Relaxed surfaces of Pt3Te4 (R-3m)

Miller indices refer to the conventional cell with roughly a = 4.0 Å, c = 35.4 Å. A slab's termination, or an adsorbate's site, needn't be the most stable one. Unless it was free, the lattice is the bulk crystal's, which may come from another functional.

A (0001) slab with C added as an adsorbate (1 C, 9 Pt and 12 Te atoms), relaxed in RPBE with the first 12 atoms held:
22
Lattice="0 6.9214 0 -5.9941 3.4607 0 0 0 23.647" pbc="T T F"
Te 0 0 5.825
Te -1.998 3.461 5.825
Te -3.996 6.921 5.825
Pt -1.998 1.154 7.084
Pt -3.996 4.614 7.084
Pt 0 4.614 7.084
Pt -3.996 2.307 8.612
Pt 0 2.307 8.612
Pt -1.998 5.768 8.612
Te 0 0 9.859
Te -1.998 3.461 9.859
Te -3.996 6.921 9.859
Te -4.058 4.584 12.958
Te -0.042 4.595 13.117
Te -2.189 1.266 13.238
Pt -2.188 5.805 14.411
Pt -0.014 2.246 14.478
Pt -4.207 9.276 14.672
Te -0.308 6.943 15.924
C -0.76 3.067 16.172
Te -2.664 3.89 16.293
Te -4.851 7.181 16.616

A (0001) slab with C added as an adsorbate (1 C, 9 Pt and 12 Te atoms), relaxed in RPBE with the first 12 atoms held:
22
Lattice="0 6.9214 0 -5.9941 3.4607 0 0 0 23.647" pbc="T T F"
Te 0 0 5.834
Te -1.998 3.461 5.834
Te -3.996 6.921 5.834
Pt -3.996 2.307 7.261
Pt 0 2.307 7.261
Pt -1.998 5.768 7.261
Te -1.998 1.154 8.686
Te -3.996 4.614 8.686
Te 0 4.614 8.686
Te 0 0 11.288
Te -1.998 3.461 11.288
Te -3.996 6.921 11.288
Pt -0.025 2.328 12.57
Pt -1.96 5.79 12.567
Pt -3.99 9.196 12.57
Pt -3.991 4.617 13.892
Pt -0.008 4.624 14.144
Pt -1.993 8.064 14.144
Te -2.026 3.444 15.505
Te -4.024 6.905 15.505
Te -0.054 6.89 15.614
C -4.095 4.557 15.888

A (0001) slab with C added as an adsorbate (1 C, 9 Pt and 12 Te atoms), relaxed in RPBE with the first 12 atoms held:
22
Lattice="0 6.9214 0 -5.9941 3.4607 0 0 0 23.647" pbc="T T F"
Te 0 0 5.834
Te -1.998 3.461 5.834
Te -3.996 6.921 5.834
Pt -3.996 2.307 7.261
Pt 0 2.307 7.261
Pt -1.998 5.768 7.261
Te -1.998 1.154 8.686
Te -3.996 4.614 8.686
Te 0 4.614 8.686
Te 0 0 11.288
Te -1.998 3.461 11.288
Te -3.996 6.921 11.288
Pt -3.996 2.307 12.419
Pt 0 2.307 12.719
Pt -1.998 5.768 12.719
Pt -2.189 1.264 14.309
C -3.996 2.307 14.345
Pt -3.996 4.394 14.309
Pt -5.803 8.185 14.309
Te -0.255 0.147 15.658
Te -1.743 3.608 15.658
Te -3.996 6.627 15.658

A (0001) slab (3 Pt and 4 Te atoms), relaxed in r2SCAN+rVV10 with the first 4 atoms held:
7
Lattice="3.9961 0 0 -1.998 3.4607 0 0 0 23.5831" pbc="T T F"
Te 0 0 5.881
Pt 0 2.307 7.095
Pt 1.998 1.154 8.557
Te 0 0 9.774
Te 0 2.307 12.44
Pt 1.998 1.154 13.815
Te 0 0 15.208

A (0001) slab with H added as an adsorbate (1 H, 9 Pt and 12 Te atoms), relaxed in r2SCAN+rVV10 with the first 12 atoms held:
22
Lattice="0 6.9214 0 -5.9941 3.4607 0 0 0 23.5831" pbc="T T F"
Te 0 0 5.875
Te -1.998 3.461 5.875
Te -3.996 6.921 5.875
Pt -1.998 1.154 7.268
Pt -3.996 4.614 7.268
Pt 0 4.614 7.268
Te -3.996 2.307 8.644
Te 0 2.307 8.644
Te -1.998 5.768 8.644
Te 0 0 11.309
Te -1.998 3.461 11.309
Te -3.996 6.921 11.309
Pt -2.038 8.055 12.502
Pt -3.987 4.627 12.566
Pt -5.979 8.077 12.566
H -1.416 1.479 14.008
Pt -3.964 2.332 14.025
Pt -1.962 5.786 14.026
Pt -5.957 5.792 14.123
Te -2.004 3.57 15.346
Te -3.955 6.947 15.29
Te -5.903 10.325 15.348

A (0001) slab with H added as an adsorbate (1 H, 9 Pt and 12 Te atoms), relaxed in r2SCAN+rVV10 with the first 12 atoms held:
22
Lattice="0 6.9214 0 -5.9941 3.4607 0 0 0 23.5831" pbc="T T F"
Te 0 0 5.875
Te -1.998 3.461 5.875
Te -3.996 6.921 5.875
Pt -1.998 1.154 7.268
Pt -3.996 4.614 7.268
Pt 0 4.614 7.268
Te -3.996 2.307 8.644
Te 0 2.307 8.644
Te -1.998 5.768 8.644
Te 0 0 11.309
Te -1.998 3.461 11.309
Te -3.996 6.921 11.309
Pt -2.006 1.158 12.532
Pt -3.988 4.619 12.532
Pt 0 4.605 12.532
Pt -3.941 2.276 14.015
Pt 0 2.371 14.016
Pt -2.053 5.737 14.015
Te 0 0 15.054
Te -1.998 3.461 15.285
Te -3.996 6.922 15.285
H 0 0 16.758

A (0001) slab with S added as an adsorbate (9 Pt, 1 S and 12 Te atoms), relaxed in r2SCAN+rVV10 with the first 12 atoms held:
22
Lattice="0 6.9214 0 -5.9941 3.4607 0 0 0 23.5831" pbc="T T F"
Te 0 0 5.875
Te -1.998 3.461 5.875
Te -3.996 6.921 5.875
Pt -1.998 1.154 7.268
Pt -3.996 4.614 7.268
Pt 0 4.614 7.268
Te -3.996 2.307 8.644
Te 0 2.307 8.644
Te -1.998 5.768 8.644
Te 0 0 11.309
Te -1.998 3.461 11.309
Te -3.996 6.921 11.309
Pt -3.996 4.617 12.525
Pt -5.992 8.073 12.525
Pt -2 8.073 12.525
Pt -3.996 2.342 14
Pt -0.031 2.289 14.002
Pt -1.968 5.75 14.002
Te -3.996 6.922 15.139
Te -5.993 3.46 15.257
Te -1.999 3.46 15.257
S -3.996 6.933 17.391

A (0001) slab with S added as an adsorbate (9 Pt, 1 S and 12 Te atoms), relaxed in r2SCAN+rVV10 with the first 12 atoms held:
22
Lattice="0 6.9214 0 -5.9941 3.4607 0 0 0 23.5831" pbc="T T F"
Te 0 0 5.881
Te -1.998 3.461 5.881
Te -3.996 6.921 5.881
Pt -3.996 2.307 7.095
Pt 0 2.307 7.095
Pt -1.998 5.768 7.095
Pt -1.998 1.154 8.557
Pt -3.996 4.614 8.557
Pt 0 4.614 8.557
Te 0 0 9.774
Te -1.998 3.461 9.774
Te -3.996 6.921 9.774
Te -4.009 2.315 12.457
Te 0 2.292 12.457
Te -1.985 5.776 12.457
Pt -2.02 1.166 13.853
Pt -3.974 4.627 13.853
Pt 0 4.589 13.853
Te 0 0 15.151
Te -1.998 3.461 15.254
Te -3.996 6.921 15.254
S 0 0 17.401

A (0001) slab (9 Pt and 12 Te atoms), relaxed in HSE06+D4 with the first 12 atoms held:
21
Lattice="0 6.9214 0 -5.9941 3.4607 0 0 0 23.5831" pbc="T T F"
Te 0 0 5.875
Te -1.998 3.461 5.875
Te -3.996 6.921 5.875
Pt -1.998 1.154 7.268
Pt -3.996 4.614 7.268
Pt 0 4.614 7.268
Te -3.996 2.307 8.644
Te 0 2.307 8.644
Te -1.998 5.768 8.644
Te 0 0 11.309
Te -1.998 3.461 11.309
Te -3.996 6.921 11.309
Pt -1.998 1.154 12.492
Pt -3.996 4.614 12.492
Pt 0 4.614 12.492
Pt -3.996 2.307 13.894
Pt 0 2.307 13.894
Pt -1.998 5.768 13.894
Te 0 0 15.076
Te -1.998 3.461 15.076
Te -3.996 6.921 15.076

A (0001) slab with H added as an adsorbate (1 H, 9 Pt and 12 Te atoms), relaxed in HSE06+D4 with the first 12 atoms held:
22
Lattice="0 6.9214 0 -5.9941 3.4607 0 0 0 23.5831" pbc="T T F"
Te 0 0 5.875
Te -1.998 3.461 5.875
Te -3.996 6.921 5.875
Pt -1.998 1.154 7.268
Pt -3.996 4.614 7.268
Pt 0 4.614 7.268
Te -3.996 2.307 8.644
Te 0 2.307 8.644
Te -1.998 5.768 8.644
Te 0 0 11.309
Te -1.998 3.461 11.309
Te -3.996 6.921 11.309
Pt -3.988 4.631 12.525
Pt -5.976 8.073 12.525
Pt -2.038 8.053 12.461
Pt -3.967 2.322 13.92
Pt -1.971 5.786 13.921
H -1.433 1.469 13.975
Pt -5.977 5.778 14.019
Te -3.971 6.936 15.141
Te -2.009 3.571 15.219
Te -5.903 10.316 15.221

A (0001) slab with S added as an adsorbate (9 Pt, 1 S and 12 Te atoms), relaxed in HSE06+D4 with the first 12 atoms held:
22
Lattice="0 6.9214 0 -5.9941 3.4607 0 0 0 23.5831" pbc="T T F"
Te 0 0 5.875
Te -1.998 3.461 5.875
Te -3.996 6.921 5.875
Pt -1.998 1.154 7.268
Pt -3.996 4.614 7.268
Pt 0 4.614 7.268
Te -3.996 2.307 8.644
Te 0 2.307 8.644
Te -1.998 5.768 8.644
Te 0 0 11.309
Te -1.998 3.461 11.309
Te -3.996 6.921 11.309
Pt -1.992 1.157 12.484
Pt -3.996 4.607 12.484
Pt -0.006 4.618 12.484
Pt -3.996 2.325 13.903
Pt -0.015 2.298 13.903
Pt -1.983 5.759 13.903
Te -3.996 6.922 15.041
Te 0 0 15.107
Te -1.998 3.461 15.107
S -3.996 6.925 17.279

A (0001) slab with CO added as an adsorbate (1 C, 1 O, 9 Pt and 12 Te atoms), relaxed in RPBE with the first 9 atoms held:
23
Lattice="0 6.9214 0 -5.9941 3.4607 0 0 0 23.647" pbc="T T F"
Te 0 0 5.833
Te -1.998 3.461 5.833
Te -3.996 6.921 5.833
Pt -3.996 2.307 7.261
Pt 0 2.307 7.261
Pt -1.998 5.768 7.261
Te -1.998 1.154 8.686
Te -3.996 4.614 8.686
Te 0 4.614 8.686
Te -5.993 3.462 11.813
Te -1.997 3.462 11.813
Te -3.995 6.923 11.813
Pt -3.995 2.308 13.08
Pt -5.993 5.769 13.08
Pt -1.997 5.769 13.079
Pt -1.997 1.155 14.609
Pt -3.994 4.616 14.609
Pt -5.993 8.076 14.609
Te -5.993 3.462 15.871
Te -1.997 3.462 15.873
Te -3.995 6.923 15.873
C -0.104 6.772 20.497
O -5.441 4.13 20.941
